Relaxed surfaces of BaZn11 (I41/amd)

Miller indices refer to the conventional cell with roughly a = 10.7 Å, c = 6.9 Å. A slab's termination, or an adsorbate's site, needn't be the most stable one. Unless it was free, the lattice is the bulk crystal's, which may come from another functional.

A (100) slab (4 Ba and 44 Zn atoms), relaxed in r2SCAN with the first 20 atoms held:
48
Lattice="6.9059 0 0 0 10.7036 0 0 0 25.1728" pbc="T T F"
Zn 1.726 2.676 10.576
Zn 5.179 8.028 10.576
Zn 6.46 1.345 11.033
Zn 6.46 4.007 11.033
Zn 0.446 6.697 11.033
Zn 0.446 9.359 11.033
Zn 2.172 0.457 11.921
Zn 2.172 4.894 11.921
Zn 4.734 5.809 11.921
Zn 4.734 10.246 11.921
Zn 0 0 13.252
Zn 0.863 2.676 13.252
Ba 4.316 2.676 13.252
Zn 0 5.352 13.252
Ba 2.59 8.028 13.252
Zn 6.043 8.028 13.252
Zn 2.172 0.457 14.583
Zn 2.172 4.894 14.583
Zn 4.734 5.809 14.583
Zn 4.734 10.246 14.583
Ba 6.098 2.676 7.663
Ba 0.808 8.028 7.663
Zn 3.453 0 7.91
Zn 3.453 5.352 7.91
Zn 2.729 2.676 8.124
Zn 4.177 8.028 8.124
Zn 1.274 0.445 9.176
Zn 1.274 4.906 9.176
Zn 5.631 5.797 9.176
Zn 5.631 10.258 9.176
Zn 3.957 1.351 10.127
Zn 3.957 4.001 10.127
Zn 2.949 6.703 10.127
Zn 2.949 9.353 10.127
Zn 6.411 1.415 15.574
Zn 6.411 3.937 15.574
Zn 0.495 6.767 15.574
Zn 0.495 9.288 15.574
Zn 1.757 2.676 15.918
Zn 5.149 8.028 15.918
Zn 3.811 1.311 16.542
Zn 3.811 4.041 16.542
Zn 3.095 6.663 16.542
Zn 3.095 9.393 16.542
Zn 1.309 0.411 17.128
Zn 1.309 4.94 17.128
Zn 5.597 5.763 17.128
Zn 5.597 10.292 17.128

A (100) slab (4 Ba and 44 Zn atoms), relaxed in r2SCAN:
48
Lattice="6.9059 0 0 0 10.7036 0 0 0 26.5036" pbc="T T F"
Ba 6.122 2.697 7.722
Zn 3.448 4.973 8.111
Zn 2.578 2.678 8.261
Zn 1.412 0.531 9.248
Zn 1.227 5.011 9.208
Zn 5.54 5.773 9.272
Zn 5.866 10.328 9.455
Zn 2.988 6.893 9.815
Zn 0.9 8.802 9.88
Zn 3.319 9.505 9.885
Zn 3.959 1.247 10.015
Zn 4.12 3.769 10.313
Zn 5.271 8.067 10.609
Zn 1.808 2.74 10.721
Zn 0.387 6.631 11.01
Zn 6.509 1.485 11.108
Zn 6.544 4.056 11.109
Zn 2.247 4.992 11.829
Zn 2.223 0.516 11.903
Zn 4.728 5.828 11.95
Zn 4.77 10.317 11.993
Ba 2.513 8.112 13.064
Zn 0.022 0.043 13.178
Zn 5.947 8.095 13.225
Zn 0.959 2.743 13.279
Zn 6.884 5.395 13.326
Ba 4.393 2.76 13.439
Zn 2.136 4.965 14.511
Zn 2.178 0.476 14.553
Zn 4.683 5.868 14.601
Zn 4.659 10.344 14.674
Zn 0.397 6.837 15.395
Zn 0.362 9.408 15.395
Zn 6.519 1.279 15.494
Zn 5.098 8.092 15.783
Zn 1.635 2.715 15.895
Zn 2.786 9.121 16.19
Zn 2.947 6.599 16.489
Zn 6.006 3.45 16.624
Zn 3.587 4.153 16.618
Zn 3.918 1.541 16.688
Zn 1.04 4.977 17.048
Zn 1.366 0.421 17.232
Zn 5.494 5.883 17.255
Zn 5.679 10.363 17.296
Zn 4.328 8.029 18.243
Zn 3.458 10.325 18.393
Ba 0.784 8.048 18.781

A (110) slab (8 Ba and 88 Zn atoms), relaxed in r2SCAN:
96
Lattice="6.9059 0 0 0 15.1372 0 0 0 30.9372" pbc="T T F"
Ba 0.863 13.245 7.756
Zn 4.316 13.245 8.241
Zn 5.543 0.511 8.561
Zn 3.089 10.842 8.561
Zn 6.233 3.012 8.781
Zn 2.399 8.341 8.781
Zn 1.284 1.292 9.101
Zn 3.716 2.398 9.135
Zn 4.917 8.955 9.135
Zn 0.442 10.061 9.101
Zn 1.651 3.744 9.693
Zn 0.076 7.609 9.693
Zn 3.377 0.001 9.826
Zn 5.256 11.352 9.826
Zn 6.493 5.115 10.263
Zn 2.139 6.238 10.263
Zn 2.995 12.636 10.499
Zn 5.637 13.854 10.499
Zn 3.899 4.418 10.792
Zn 4.733 6.935 10.792
Zn 0.49 11.959 11.041
Zn 1.237 14.531 11.041
Zn 2.531 1.892 11.73
Ba 5.991 1.872 11.708
Ba 2.641 9.481 11.708
Zn 6.101 9.461 11.73
Zn 1.28 4.383 12.258
Zn 0.447 6.97 12.258
Zn 4.754 11.96 12.357
Zn 3.878 14.53 12.357
Zn 5.599 5.056 12.818
Zn 3.034 6.297 12.818
Zn 2.171 12.619 13.005
Zn 6.461 13.871 13.005
Zn 3.459 3.796 13.518
Zn 5.174 7.557 13.518
Zn 0.013 11.362 13.609
Zn 1.714 15.128 13.609
Zn 3.876 1.273 14.212
Zn 1.285 2.512 14.177
Zn 0.441 8.841 14.177
Zn 4.756 10.079 14.212
Zn 5.617 3.179 14.794
Zn 3.015 8.174 14.794
Zn 6.449 0.606 14.874
Zn 2.183 10.747 14.874
Ba 0.863 5.676 15.397
Zn 4.316 5.676 15.461
Zn 0.863 13.245 15.476
Ba 4.316 13.245 15.54
Zn 2.164 0.605 16.143
Zn 2.996 3.178 16.063
Zn 5.636 8.175 16.063
Zn 6.468 10.748 16.143
Zn 0.423 2.511 16.725
Zn 1.303 8.842 16.725
Zn 4.738 1.272 16.761
Zn 3.894 10.081 16.761
Zn 5.167 3.794 17.328
Zn 3.466 7.559 17.328
Zn 1.721 11.365 17.42
Zn 0.006 15.125 17.42
Zn 3.008 5.05 17.932
Zn 5.624 6.302 17.932
Zn 6.487 12.625 18.119
Zn 2.146 13.865 18.119
Zn 0.425 4.392 18.58
Zn 1.302 6.961 18.58
Zn 3.899 11.951 18.68
Zn 4.733 14.539 18.68
Ba 2.538 1.912 19.229
Zn 5.984 1.893 19.207
Ba 6.094 9.441 19.229
Zn 2.648 9.46 19.207
Zn 4.69 4.39 19.896
Zn 3.943 6.962 19.896
Zn 1.28 11.987 20.145
Zn 0.446 14.503 20.145
Zn 2.184 5.068 20.438
Zn 6.448 6.285 20.438
Zn 5.592 12.684 20.674
Zn 3.04 13.806 20.674
Zn 6.83 3.783 21.111
Zn 1.803 7.57 21.111
Zn 5.104 0.04 21.244
Zn 3.528 11.313 21.244
Zn 0.263 1.386 21.802
Zn 4.737 2.493 21.837
Zn 3.895 8.86 21.837
Zn 1.464 9.967 21.802
Zn 2.78 0.772 22.156
Zn 5.852 10.581 22.156
Zn 2.09 3.273 22.376
Zn 6.542 8.08 22.376
Zn 0.863 5.676 22.696
Ba 4.316 5.676 23.182

A (210) slab (10 Ba and 110 Zn atoms), relaxed in r2SCAN:
120
Lattice="6.9059 0 0 0 23.934 0 0 0 27.767" pbc="T T F"
Zn 0.075 2.678 8.194
Zn 2.838 9.928 8.384
Zn 0.664 21.752 8.45
Ba 4.348 4.825 8.729
Ba 5.904 16.798 8.818
Zn 4.853 1.381 8.887
Zn 0.266 9.226 8.88
Zn 0.785 11.713 8.911
Zn 2.161 7.412 8.952
Zn 1.286 19.308 9.029
Zn 3.196 21.242 9.008
Zn 5.223 10.788 9.147
Zn 3.235 12.407 9.139
Zn 5.736 13.301 9.099
Zn 5.271 22.735 9.112
Zn 0.442 0.291 9.153
Zn 2.287 2.154 9.185
Zn 0.951 4.795 9.19
Zn 4.729 8.293 9.218
Zn 1.331 14.233 9.33
Zn 5.596 20.218 9.312
Zn 2.322 16.766 9.432
Zn 3.016 23.692 9.85
Zn 6.817 7.085 10.124
Zn 3.827 14.625 10.333
Zn 3.486 19.06 10.266
Zn 6.348 2.635 10.675
Zn 2.16 6.12 11.218
Zn 5.642 0.178 11.347
Zn 3.862 2.156 11.274
Zn 4.679 12.161 11.363
Zn 6.44 14.213 11.36
Zn 1.229 18.159 11.41
Zn 1.715 3.546 11.5
Ba 2.496 9.604 11.472
Zn 5.902 9.575 11.542
Zn 1.321 0.98 11.623
Zn 6.441 5.008 11.61
Zn 4.666 6.982 11.551
Zn 2.114 12.973 11.615
Ba 0.915 21.559 11.589
Zn 4.4 21.582 11.605
Zn 1.715 15.536 11.679
Zn 3.925 16.929 11.655
Zn 5.621 18.982 11.686
Zn 3.916 4.556 12.392
Zn 6.405 16.554 12.483
Zn 6.878 11.974 12.609
Zn 3.449 -0.002 12.715
Zn 0.4 7.379 12.769
Zn 3.01 19.375 12.893
Zn 2.996 6.963 13.624
Zn 1.269 4.967 13.673
Zn 4.71 10.949 13.686
Zn 5.609 22.937 13.739
Zn 5.143 8.351 13.832
Zn 2.166 16.948 13.798
Zn 0.388 18.951 13.778
Zn 2.597 2.393 13.884
Ba 6.015 2.393 13.884
Zn 0.838 14.36 13.884
Ba 4.289 14.36 13.884
Zn 5.143 20.37 13.935
Zn 5.609 5.784 14.028
Zn 0.388 9.77 13.989
Zn 2.166 11.773 13.969
Zn 4.71 17.772 14.081
Zn 2.996 21.758 14.143
Zn 1.269 23.754 14.094
Zn 3.01 9.346 14.874
Zn 0.4 21.342 14.998
Zn 3.449 4.789 15.052
Zn 6.878 16.747 15.158
Zn 6.405 12.166 15.284
Zn 3.916 0.231 15.375
Zn 1.321 3.806 16.144
Zn 5.621 9.739 16.081
Zn 3.925 11.792 16.112
Zn 1.715 13.185 16.088
Zn 4.4 7.139 16.162
Ba 0.915 7.162 16.178
Zn 2.114 15.748 16.152
Zn 5.902 19.146 16.225
Zn 4.666 21.739 16.216
Zn 6.441 23.713 16.157
Zn 1.715 1.241 16.267
Ba 2.496 19.116 16.295
Zn 5.642 4.608 16.42
Zn 1.229 10.562 16.357
Zn 6.44 14.507 16.407
Zn 4.679 16.56 16.404
Zn 3.862 2.631 16.493
Zn 2.16 22.601 16.549
Zn 6.348 2.152 17.092
Zn 3.827 14.096 17.434
Zn 3.486 9.661 17.501
Zn 6.817 21.636 17.643
Zn 3.016 5.028 17.917
Zn 2.322 11.955 18.335
Zn 1.331 14.488 18.437
Zn 5.596 8.503 18.455
Zn 4.729 20.428 18.549
Zn 2.287 2.633 18.582
Zn 0.442 4.496 18.614
Zn 3.235 16.313 18.628
Zn 5.223 17.932 18.62
Zn 0.951 23.926 18.577
Zn 5.271 5.985 18.655
Zn 1.286 9.413 18.738
Zn 5.736 15.42 18.668
Zn 3.196 7.479 18.759
Zn 2.161 21.309 18.815
Zn 4.853 3.406 18.88
Ba 5.904 11.923 18.949
Zn 0.785 17.008 18.856
Zn 0.266 19.495 18.887
Ba 4.348 23.896 19.038
Zn 0.664 6.969 19.317
Zn 2.838 18.793 19.383
Zn 0.075 2.109 19.573

A (101) slab (8 Ba and 88 Zn atoms), relaxed in r2SCAN:
96
Lattice="8.319 0 0 -2.8664 16.3893 0 0 0 27.4058" pbc="T T F"
Zn 5.718 5.681 8.202
Ba 2.857 8.137 8.311
Ba 1.337 16.311 8.349
Zn 5.124 3.308 8.449
Zn -0.371 6.676 8.43
Zn 3.761 11.608 8.512
Zn -1.821 14.815 8.523
Zn 0.963 0.873 9.206
Zn 2.692 2.835 9.243
Zn -0.279 9.161 9.219
Zn 1.331 11.19 9.181
Zn 6.878 1.756 9.647
Zn 1.333 5.136 9.632
Zn 5.541 10.172 9.613
Zn -0.045 13.357 9.64
Zn 3.866 5.22 9.809
Zn 5.864 7.628 9.767
Zn 2.613 13.529 9.844
Zn 4.345 15.541 9.848
Zn 7.146 4.405 9.941
Zn 5.593 12.829 10.019
Zn -0.661 11.108 10.849
Zn 0.723 2.827 10.877
Zn 4.857 2.92 10.916
Zn -0.033 7.016 10.888
Zn 3.417 11.158 10.961
Zn -1.504 15.195 10.991
Zn 2.469 6.713 11.511
Zn 4.149 8.738 11.479
Zn 1.421 9.349 11.514
Zn 1.003 14.924 11.542
Zn 5.55 0.509 11.575
Zn 2.766 1.115 11.591
Zn 2.784 3.972 11.926
Zn -1.429 8.876 11.868
Zn 1.373 12.257 11.906
Zn -0.064 0.629 11.952
Zn 6.992 2.846 12.433
Zn 0.41 4.893 12.392
Zn 5.584 11.08 12.384
Zn -1.056 13.1 12.428
Ba 5.537 5.854 12.768
Ba 4.06 14.046 12.908
Zn 4.502 2.582 13.427
Zn 0.294 7.393 13.372
Zn 3.113 10.746 13.425
Zn -1.203 15.588 13.482
Zn 4.126 0.013 13.736
Zn 2.76 8.182 13.67
Zn 5.222 8.996 13.924
Zn 6.592 0.802 14.034
Zn 2.384 5.612 13.979
Zn 0.906 13.838 13.981
Ba -0.04 10.538 14.498
Ba 1.349 2.341 14.638
Zn 6.476 3.302 15.014
Zn -0.106 5.348 14.972
Zn 5.076 11.484 14.977
Zn -1.564 13.504 15.022
Zn 4.102 4.223 15.48
Zn 6.95 7.566 15.453
Zn 2.647 12.327 15.499
Zn 5.449 15.708 15.538
Zn 4.12 7.079 15.814
Zn 1.336 7.686 15.831
Zn 4.417 1.482 15.894
Zn 3.017 9.66 15.864
Zn 2.598 15.235 15.891
Zn -0.13 15.846 15.927
Zn 5.524 9.389 16.414
Zn 0.602 13.426 16.444
Zn 6.919 1.179 16.518
Zn 2.029 5.275 16.49
Zn 6.163 5.368 16.529
Zn 4.68 13.476 16.557
Zn -1.573 11.755 17.387
Zn -0.26 3.789 17.465
Zn 1.022 0.567 17.639
Zn 3.02 2.975 17.597
Zn -0.325 9.043 17.557
Zn 1.407 11.055 17.561
Zn 5.553 3.059 17.773
Zn 0.008 6.439 17.759
Zn 4.064 11.227 17.766
Zn -1.522 14.412 17.793
Zn 4.194 5.36 18.163
Zn 5.923 7.322 18.2
Zn 2.689 13.393 18.225
Zn 4.298 15.423 18.187
Zn 5.841 9.769 18.883
Zn 0.258 12.976 18.894
Zn 7.257 1.518 18.975
Zn 1.762 4.887 18.957
Ba 4.028 0.057 19.094
Ba 2.682 8.273 19.057
Zn 1.167 2.514 19.204

A (310) slab (8 Ba and 88 Zn atoms), relaxed in r2SCAN with the first 46 atoms held:
96
Lattice="6.9059 0 0 3.4529 16.9239 0 0 0 30.194" pbc="T T F"
Zn 3.899 4.503 12.14
Zn 7.352 7.344 12.122
Ba 4.316 14.385 12.131
Zn 7.769 14.385 12.131
Zn 4.734 10.992 12.403
Zn 9.078 11.86 12.692
Zn 3.453 0 12.977
Zn 3.007 7.055 12.99
Zn 5.179 8.462 12.977
Zn 7.352 9.869 12.964
Zn 1.281 5.064 13.262
Zn 5.625 5.932 13.552
Zn 2.59 2.539 13.823
Ba 6.043 2.539 13.823
Zn 3.007 9.58 13.832
Zn 6.46 12.421 13.815
Zn 9.078 16.069 14.095
Zn 1.281 0.013 14.384
Zn 3.453 5.077 14.67
Zn 3.899 12.132 14.683
Zn 8.632 13.539 14.67
Zn 6.46 14.946 14.656
Zn 5.625 10.141 14.955
Zn 8.186 11.009 15.244
Zn 3.899 0.575 15.507
Zn 4.316 7.616 15.516
Ba 7.769 7.616 15.516
Zn 3.899 14.657 15.524
Zn 1.281 4.222 15.787
Zn 5.625 5.09 16.077
Zn 3.899 3.1 16.349
Zn 6.46 0.285 16.375
Zn 1.726 1.692 16.362
Zn 3.453 10.154 16.362
Zn 8.186 15.218 16.647
Zn 5.625 16.086 16.936
Zn 6.46 2.81 17.217
Zn 3.007 5.652 17.199
Zn 2.59 12.693 17.208
Ba 6.043 12.693 17.208
Zn 5.625 9.299 17.48
Zn 8.186 10.168 17.769
Zn 3.007 8.177 18.041
Zn 7.352 5.362 18.068
Zn 5.179 6.77 18.054
Zn 3.453 15.232 18.054
Zn 6.983 2.21 8.187
Ba 4.185 4.356 8.5
Zn 4.84 0.919 8.999
Zn 7.588 4.498 8.963
Zn 4.141 14.249 9.012
Zn 2.285 1.659 9.177
Zn 3.852 16.803 9.369
Zn 8.723 15.275 9.537
Zn 6.831 6.872 9.613
Zn 6.663 13.757 9.659
Zn 4.772 11.883 9.94
Ba 2.538 9.332 10.131
Zn 9.052 12.785 10.071
Zn 6.461 16.308 10.174
Zn 6.304 2.387 10.631
Zn 6.005 9.221 10.561
Zn 2.135 5.963 10.669
Zn 4.664 6.801 10.936
Zn 1.7 3.412 11.249
Zn 6.977 11.717 11.183
Zn 3.826 1.979 11.285
Zn 6.387 4.859 11.303
Zn 5.619 0.008 11.575
Zn 1.313 0.852 11.73
Zn 2.195 3.384 18.382
Zn 4.692 4.211 18.573
Zn 0.982 0.829 18.863
Ba 4.402 0.793 18.909
Zn 7.232 7.899 19.126
Zn 3.985 10.716 19.078
Zn 8.173 14.399 19.098
Zn 5.613 15.261 19.396
Zn 3.902 13.175 19.732
Zn 6.95 3.488 19.798
Zn 8.595 11.858 19.751
Zn 6.51 10.395 19.881
Zn 4.755 8.401 20.069
Zn 2.147 9.335 20.182
Zn 5.754 5.852 20.383
Zn 6.474 12.993 20.722
Zn 2.173 2.496 20.885
Ba 2.42 5.942 20.917
Zn 4.726 3.445 21.084
Zn 1.676 0.08 21.428
Zn 6.629 1.681 21.472
Zn 9.024 13.791 21.475
Zn 7.083 15.382 21.64
Zn 4.604 14.514 21.777
Zn 9.564 16.204 21.923
Zn 4.061 1.051 22.027

A (001) slab (6 Ba and 66 Zn atoms), relaxed in r2SCAN with the first 26 atoms held:
72
Lattice="10.7036 0 0 0 10.7036 0 0 0 26.1588" pbc="T T F"
Ba 5.352 2.676 11.353
Zn 0 8.028 11.353
Zn 2.218 1.345 11.77
Zn 8.485 1.345 11.77
Zn 2.218 4.007 11.77
Zn 8.485 4.007 11.77
Zn 0 0 12.216
Zn 0 5.352 12.216
Zn 2.218 6.697 12.662
Zn 8.485 6.697 12.662
Zn 2.218 9.359 12.662
Zn 8.485 9.359 12.662
Zn 0 2.676 13.079
Ba 5.352 8.028 13.079
Zn 4.021 0.457 13.497
Zn 6.683 0.457 13.497
Zn 4.021 4.894 13.497
Zn 6.683 4.894 13.497
Zn 2.676 2.676 13.943
Zn 8.028 2.676 13.943
Zn 1.331 0.457 14.389
Zn 9.373 0.457 14.389
Zn 1.331 4.894 14.389
Zn 9.373 4.894 14.389
Zn 5.352 2.676 14.806
Ba 0 8.028 14.806
Ba 0 8.028 7.786
Zn 5.352 8.028 8.29
Zn 3.199 6.628 8.54
Zn 7.505 6.628 8.54
Zn 3.199 9.428 8.54
Zn 7.505 9.428 8.54
Zn 5.352 5.381 8.843
Zn 5.352 10.675 8.843
Zn 3.136 1.382 9.135
Zn 7.568 1.382 9.135
Zn 3.136 3.97 9.135
Zn 7.568 3.97 9.135
Ba 0 2.676 9.337
Zn 1.303 5.785 10
Zn 9.401 5.785 10
Zn 1.303 10.27 10
Zn 9.401 10.27 10
Zn 2.586 8.028 10.569
Zn 8.118 8.028 10.569
Zn 4.013 5.788 11.005
Zn 6.691 5.788 11.005
Zn 4.013 10.268 11.005
Zn 6.691 10.268 11.005
Zn 3.079 6.713 15.15
Zn 7.624 6.713 15.15
Zn 3.079 9.342 15.15
Zn 7.624 9.342 15.15
Zn 5.352 0.114 15.58
Zn 5.352 5.238 15.58
Zn 3.109 1.372 16.193
Zn 7.594 1.372 16.193
Zn 3.109 3.98 16.193
Zn 7.594 3.98 16.193
Ba 0 2.676 16.849
Zn 1.32 5.772 17.04
Zn 9.383 5.772 17.04
Zn 1.32 10.283 17.04
Zn 9.383 10.283 17.04
Zn 2.579 8.028 17.412
Zn 8.124 8.028 17.412
Zn 3.965 5.943 17.55
Zn 6.739 5.943 17.55
Zn 3.965 10.112 17.55
Zn 6.739 10.112 17.55
Zn 0 8.028 17.877
Zn 5.352 8.028 17.949

A (211) slab (6 Ba and 66 Zn atoms), relaxed in r2SCAN with the first 28 atoms held:
72
Lattice="8.319 0 0 4.0195 12.0873 0 0 0 28.0678" pbc="T T F"
Zn 3.103 9.282 11.834
Zn 6.956 2.33 11.909
Zn 2.769 0.4 11.994
Zn 2.478 4.852 12.3
Ba 8.249 9.598 12.892
Zn 5.076 10.7 12.972
Zn 10.948 11.714 12.957
Zn 5.204 8.074 13.304
Zn 0.717 1.145 13.384
Zn 4.876 1.145 13.384
Zn 2.726 7.189 13.384
Zn 8.568 6.303 13.465
Zn 2.824 2.663 13.812
Zn 8.696 3.678 13.796
Ba 5.523 4.779 13.876
Zn 11.294 9.525 14.469
Zn 6.984 1.89 14.775
Zn 2.35 5.095 14.934
Zn 6.816 12.047 14.86
Zn 6.916 7.505 15.26
Zn 9.643 11.538 15.255
Zn 9.582 7.738 15.447
Zn 5.453 9.638 15.351
Zn 3.989 11.771 15.442
Zn 4.536 2.094 15.768
Zn 4.089 7.228 15.843
Zn 8.221 5.299 15.928
Zn 7.93 9.75 16.234
Zn 6.321 4.51 8.228
Zn 9.66 7.823 8.481
Ba 2.832 4.642 8.681
Zn 8.059 6.022 9.103
Zn 5.536 6.844 9.102
Zn 8.085 3.233 9.4
Zn 3.494 8.327 9.42
Zn 5.654 2.322 9.491
Zn 7.513 8.496 9.527
Zn 3.252 1.318 9.604
Ba 4.109 11.941 9.572
Zn 9.724 9.89 9.899
Zn 7.339 10.937 9.891
Zn 5.751 4.655 10.72
Zn 5.506 9.12 10.833
Zn 5.33 0.207 10.94
Zn 9.738 7.066 11.068
Zn 1.455 2.581 11.201
Zn 4.14 6.616 11.315
Zn 8.29 4.745 11.444
Zn 4.097 2.86 11.517
Zn 6.849 6.897 11.543
Zn 4.039 4.505 16.826
Ba 1.4 2.414 16.851
Zn 6.48 3.466 16.897
Zn 4.036 0.04 17.162
Zn 6.592 0.888 17.223
Zn 6.222 6.012 17.256
Zn 10.243 6.124 17.391
Zn 5.575 11.129 17.51
Zn 8.206 7.61 17.807
Zn 5.787 8.526 17.796
Ba 10.925 9.637 18.104
Zn 4.144 6.668 18.54
Zn 8.229 4.872 18.697
Zn 7.645 10.118 18.857
Zn 8.343 0.517 19.174
Zn 2.723 4.636 19.24
Zn 5.405 4.566 19.227
Zn 5.238 0.298 19.442
Zn 2.632 0.394 19.437
Zn 6.828 2.503 19.371
Zn 4.042 2.523 19.695
Zn 1.182 2.731 19.953

A (321) slab (8 Ba and 88 Zn atoms), relaxed in r2SCAN with the first 38 atoms held:
96
Lattice="8.319 0 0 1.1531 17.4357 0 0 0 26.8105" pbc="T T F"
Zn 1.123 16.704 11.421
Ba 2.656 9.539 11.473
Zn 5.829 8.448 11.644
Zn 4.062 4.312 11.74
Zn 2.01 5.888 11.814
Zn 6.169 5.888 11.814
Zn 2.586 14.606 11.814
Zn 8.277 7.464 11.888
Zn 6.509 3.327 11.984
Ba 1.363 2.236 12.155
Zn 4.05 12.507 12.206
Zn 6.715 12.776 12.336
Zn 7.802 10.085 12.433
Zn 5.064 14.914 12.648
Zn 1.223 12.369 12.837
Zn 6.637 0.845 12.899
Zn 4.117 6.927 13
Zn 4.16 0 13.177
Zn 5.355 10.508 13.355
Zn 8.249 5.066 13.518
Zn 2.835 16.591 13.456
Zn 4.408 2.521 13.707
Zn 1.67 7.35 13.922
Zn 2.757 4.659 14.019
Zn 5.422 4.929 14.149
Ba 8.109 15.199 14.2
Zn 2.963 14.108 14.371
Zn 6.886 2.83 14.541
Zn 1.195 9.972 14.467
Zn 3.303 11.548 14.541
Zn 7.462 11.548 14.541
Zn 5.41 13.124 14.615
Zn 3.643 8.988 14.711
Zn 8.349 0.732 14.934
Ba 6.816 7.896 14.882
Zn 2.696 1.001 15.063
Zn 4.936 15.745 15.16
Zn 1.044 3.139 15.375
Zn 3.843 16.901 8.293
Zn 6.985 11.133 8.375
Ba 5.583 3.836 8.508
Zn 2.918 8.615 8.515
Zn 1.364 10.839 8.543
Zn 8.65 13.338 8.506
Zn 4.02 10.944 8.74
Zn 4.876 0.224 9.037
Zn 5.448 8.892 9.043
Zn 8.059 16.105 9.041
Zn 0.594 0.347 9.118
Zn 2.845 1.857 9.102
Ba 5.375 14.043 9.137
Zn 2.12 15.198 9.13
Zn 0.48 2.841 9.158
Zn 6.846 6.885 9.516
Zn 1.259 7.006 9.562
Zn 2.428 4.475 9.658
Zn 8.01 9.145 9.713
Zn 4.09 6.614 9.963
Zn 2.432 12.712 10.028
Zn 6.911 1.256 10.26
Zn 8.223 4.94 10.472
Zn 8.298 11.736 10.593
Zn 5.727 10.924 10.76
Zn 8.415 14.294 10.985
Zn 3.977 16.841 10.978
Zn 4.547 1.736 11.137
Zn 6.731 16.388 11.287
Zn 5.508 0.618 15.379
Zn 3.742 6.476 15.596
Zn 1.276 12.582 15.643
Zn 1.153 5.68 15.739
Zn 5.416 10.851 16.081
Zn 2.567 16.147 16.099
Zn 7.062 4.696 16.327
Zn 1.493 8.208 16.501
Zn 7.064 13.11 16.673
Zn 8.233 10.209 16.804
Zn 2.557 10.593 17.011
Zn 7.361 2.233 17.226
Ba 4.092 3.389 17.173
Zn 6.684 15.655 17.18
Zn 1.415 1.321 17.304
Zn 8.916 17.081 17.264
Zn 4.626 17.244 17.289
Zn 3.887 8.315 17.371
Zn 9.078 14.605 17.405
Zn 5.52 6.447 17.552
Zn 8.087 6.655 17.796
Zn 0.824 4.09 17.859
Zn 2.368 6.225 18.013
Ba 3.971 13.674 17.969
Zn 5.652 0.562 18.065
Zn 6.473 8.77 18.096
Zn 9.116 12.22 18.15
Zn 6.738 11.325 18.485
Zn 4.53 10.361 18.563

A (312) slab (10 Ba and 110 Zn atoms), relaxed in r2SCAN with the first 40 atoms held:
120
Lattice="8.319 0 0 2.5863 19.6732 0 0 0 27.8857" pbc="T T F"
Zn 6.509 3.522 11.824
Zn 9.643 11.717 11.812
Zn 2.684 14.204 11.828
Zn 4.062 4.519 12.012
Zn 3.989 11.908 12.042
Zn 7.93 9.77 12.413
Zn 6.369 17.312 12.626
Zn 2.01 5.922 12.734
Zn 6.169 5.922 12.734
Zn 8.556 14.205 12.843
Zn 4.408 2.073 13.056
Zn 2.617 19.608 13.427
Zn 8.277 7.324 13.457
Zn 5.829 8.321 13.645
Zn 3.922 17.313 13.64
Zn 2.696 0.126 13.657
Zn 5.701 10.959 13.845
Zn 6.886 2.007 13.943
Zn 8.249 4.466 13.943
Ba 2.656 9.384 13.943
Zn 8.179 11.843 13.943
Ba 5.383 14.302 13.943
Zn 8.109 19.221 13.943
Zn 2.337 12.727 14.041
Zn 2.757 3.887 14.229
Zn 4.117 6.374 14.246
Zn 2.21 15.366 14.241
Zn 8.081 16.362 14.429
Zn 5.422 4.078 14.459
Zn 1.044 1.94 14.83
Zn 7.802 9.482 15.043
Zn 6.029 17.765 15.151
Zn 10.189 17.765 15.151
Zn 1.67 6.375 15.26
Zn 8.428 13.916 15.473
Zn 4.05 11.778 15.844
Zn 3.977 19.167 15.874
Zn 7.263 0.491 16.062
Zn 5.355 9.483 16.057
Zn 6.715 11.969 16.074
Zn 0.917 1.917 8.319
Zn 3.504 10.212 8.356
Zn 9.702 17.548 8.452
Zn 5.433 15.578 8.711
Zn 8.762 4.343 8.789
Ba 5.575 5.374 8.792
Ba 8.341 10.264 8.799
Zn 8.104 15.646 8.763
Zn 2.884 3.281 8.911
Zn 6.812 13.454 8.957
Zn 8.719 6.795 9.063
Zn 2.777 7.856 9.132
Zn 3.95 17.585 9.079
Zn 2.733 0.313 9.205
Zn 2.705 15.176 9.197
Zn 5.647 0.008 9.321
Zn 5.247 8.719 9.264
Zn 7.01 2.285 9.405
Zn 5.313 11.474 9.456
Zn 2.756 12.381 9.539
Zn 6.598 17.716 9.482
Zn 10.836 19.633 9.46
Zn 2.45 5.528 10.181
Zn 9.011 13.721 10.2
Zn 4.654 2.287 10.326
Zn 4.754 13.784 10.456
Zn 2.902 9.893 10.819
Zn 6.929 7.749 10.886
Zn 6.878 15.215 11.109
Zn 1.231 7.977 11.246
Zn 8.22 5.441 11.254
Zn 4.415 16.168 11.297
Zn 4.119 7.328 11.445
Zn 4.238 18.759 11.431
Zn 6.964 12.277 11.486
Ba 9.528 17.203 11.518
Zn 6.734 19.636 11.509
Ba 1.381 2.431 11.568
Zn 5.45 9.842 11.555
Zn 6.637 0.851 11.665
Zn 7.119 3.125 16.275
Zn 2.598 13.847 16.336
Ba 4.093 1.593 16.372
Zn 1.244 4.033 16.42
Ba 6.811 6.47 16.37
Zn 9.409 11.409 16.403
Zn 3.94 16.387 16.44
Zn 3.736 4.914 16.471
Zn 3.625 7.509 16.62
Zn 6.826 15.718 16.639
Zn 8.154 18.238 16.576
Zn 1.149 8.479 16.777
Zn 9.451 15.953 16.997
Zn 5.151 13.804 17.073
Zn 0.884 1.607 17.383
Zn 3.286 9.896 17.442
Zn 7.337 9.972 17.689
Zn 5.655 18.286 17.749
Zn 1.411 6.009 18.275
Zn 5.275 11.321 18.344
Zn 5.407 3.978 18.446
Zn 2.731 12.217 18.44
Zn 6.77 1.742 18.599
Zn 2.811 15.013 18.615
Zn 2.654 3.687 18.748
Zn 8.014 4.106 18.66
Zn 5.31 8.497 18.691
Zn 5.28 15.883 18.726
Zn 4.011 6.058 18.845
Zn 7.697 16.954 18.797
Zn 9.533 10.234 18.932
Zn 7.708 19.491 18.957
Zn 8.216 8.028 19.114
Ba 8.031 13.451 19.082
Zn 2.57 8.101 19.196
Ba 2.578 18.385 19.158
Zn 2.796 0.938 19.254
Zn 6.532 6.18 19.453
Zn 4.533 13.511 19.527
Zn 0.791 2.2 19.865
